Relaxed surfaces of PbMg7S8 (F-43m)

Miller indices refer to the conventional cell with roughly a = 11.5 Å. A slab's termination, or an adsorbate's site, needn't be the most stable one. Unless it was free, the lattice is the bulk crystal's, which may come from another functional.

A (110) slab (21 Mg, 3 Pb and 24 S atoms), relaxed in r2SCAN with the first 16 atoms held:
48
Lattice="8.1801 0 0 0 11.5685 0 0 0 24.8482" pbc="T T F"
Mg 0 0.008 11.3
Mg 4.09 0 11.3
S 2.041 1.449 11.3
S 6.139 1.449 11.3
Mg 0 5.776 11.3
Pb 4.09 5.784 11.3
S 1.842 7.374 11.3
S 6.338 7.374 11.3
S 0 9.979 13.142
Mg 2.04 2.892 13.34
Mg 6.141 2.892 13.34
S 0 4.335 13.341
S 4.09 10.119 13.349
Mg 2.051 8.676 13.351
Mg 6.13 8.676 13.351
S 4.09 4.195 13.548
Pb 0 11.249 6.785
S 2.005 1.377 7.206
S 6.176 1.377 7.206
S 2.051 7.25 7.331
S 6.129 7.25 7.331
Mg 4.09 6.053 7.627
Mg 4.09 0.342 7.663
Mg 0 6.129 7.748
S 4.09 4.035 8.94
Mg 1.973 2.779 9.178
Mg 6.207 2.779 9.178
Mg 2.016 8.743 9.248
Mg 6.164 8.743 9.248
S 0 4.29 9.327
S 4.09 10.114 9.313
S 0 10.151 9.285
S 2.051 7.163 15.286
S 6.129 7.163 15.286
S 2.193 1.522 15.392
S 5.987 1.522 15.392
Mg 0 5.78 15.364
Mg 4.09 5.789 15.44
Mg 4.09 11.509 15.421
Pb 0 11.381 15.645
Mg 2.105 3.341 16.977
Mg 6.075 3.341 16.977
Mg 2.077 8.721 17.147
Mg 6.103 8.721 17.147
S 0 4.375 17.337
S 4.09 9.993 17.334
S 4.09 4.531 17.509
S 0 9.534 17.899

A (110) slab (21 Mg, 3 Pb and 24 S atoms), relaxed in r2SCAN:
48
Lattice="8.1801 0 0 0 11.5685 0 0 0 26.7012" pbc="T T F"
S 0 10.147 7.189
S 4.09 10.106 7.407
Mg 2.009 9.119 7.812
Mg 6.172 9.119 7.812
Pb 4.09 5.259 8.882
Mg 0 0.144 9.109
Mg 4.09 0.133 9.276
S 2.045 1.438 9.332
S 6.135 1.438 9.332
S 2.104 7.13 9.297
S 6.076 7.13 9.297
Mg 0 6.108 9.804
S 0 9.792 10.951
Mg 2.054 2.812 11.258
Mg 6.127 2.812 11.258
S 0 4.295 11.345
S 4.09 4.314 11.359
Mg 2.126 8.631 11.351
Mg 6.054 8.631 11.351
S 4.09 10.092 11.359
Mg 4.09 0.004 13.351
S 2.182 1.559 13.351
S 5.998 1.559 13.351
Mg 0 5.705 13.351
Mg 4.09 5.794 13.351
S 2.027 7.167 13.351
S 6.153 7.167 13.351
Pb 0 11.394 13.351
S 4.09 4.314 15.342
Mg 2.126 8.631 15.35
Mg 6.054 8.631 15.35
S 4.09 10.092 15.343
Mg 2.054 2.812 15.443
Mg 6.127 2.812 15.443
S 0 4.295 15.356
S 0 9.792 15.75
Mg 0 6.108 16.897
Mg 4.09 0.133 17.425
S 2.045 1.438 17.369
S 6.135 1.438 17.369
S 2.104 7.13 17.405
S 6.076 7.13 17.405
Mg 0 0.144 17.592
Pb 4.09 5.259 17.819
Mg 2.009 9.119 18.889
Mg 6.172 9.119 18.889
S 4.09 10.106 19.294
S 0 10.147 19.512

A (331) slab (28 Mg, 4 Pb and 32 S atoms), relaxed in r2SCAN with the first 32 atoms held:
64
Lattice="8.1801 0 0 4.0901 17.8282 0 0 0 24.079" pbc="T T F"
S 6.338 8.116 9.864
S 10.022 8.116 9.864
S 8.18 16.886 9.894
S 4.09 16.797 10.127
Pb 4.09 6.568 10.229
Mg 8.18 6.561 10.23
Mg 6.141 15.481 10.223
Mg 10.22 15.481 10.223
S 8.18 11.074 11.059
S 2.041 2.349 11.223
S 6.139 2.349 11.223
S 4.09 11.258 11.229
Mg 4.09 0.938 11.556
Mg 8.18 0.946 11.554
Mg 6.13 9.854 11.561
Mg 10.231 9.854 11.561
S 8.18 5.626 12.548
S 5.932 14.684 12.518
S 10.428 14.684 12.518
S 4.09 5.537 12.781
Mg 2.04 4.221 12.877
Mg 6.141 4.221 12.877
Mg 4.09 13.129 12.884
Pb 8.18 13.137 12.883
S 4.09 17.642 13.713
S 2.049 8.917 13.877
S 6.131 8.917 13.877
S 8.18 17.826 13.883
Mg 4.09 7.514 14.208
Mg 8.18 7.507 14.21
Mg 6.141 16.422 14.215
Mg 10.22 16.422 14.215
S 8.18 10.524 7.098
S 1.976 1.38 7.37
S 6.204 1.38 7.37
S 4.09 10.404 7.375
Pb 4.09 17.453 7.372
Mg 4.09 0.517 7.931
Mg 6.207 9.533 7.883
Mg 10.153 9.533 7.883
S 4.09 4.502 8.561
Mg 8.18 12.422 8.601
Mg 1.958 3.352 8.796
Mg 6.223 3.352 8.796
S 8.18 4.727 8.753
Mg 4.09 12.369 8.806
S 6.132 13.634 8.762
S 10.228 13.634 8.762
Mg 4.09 2.163 14.823
S 1.992 3.231 15.238
S 6.188 3.231 15.238
Mg 6.201 10.851 15.262
Mg 10.16 10.851 15.262
S 4.09 12.11 15.255
Pb 8.18 1.418 15.879
Mg 2.062 5.466 16.231
Mg 6.119 5.466 16.231
S 8.18 11.695 16.323
Mg 4.09 14.322 16.263
Mg 8.18 14.124 16.369
S 6.171 15.424 16.443
S 10.19 15.424 16.443
S 8.18 6.598 16.477
S 4.09 6.65 16.519
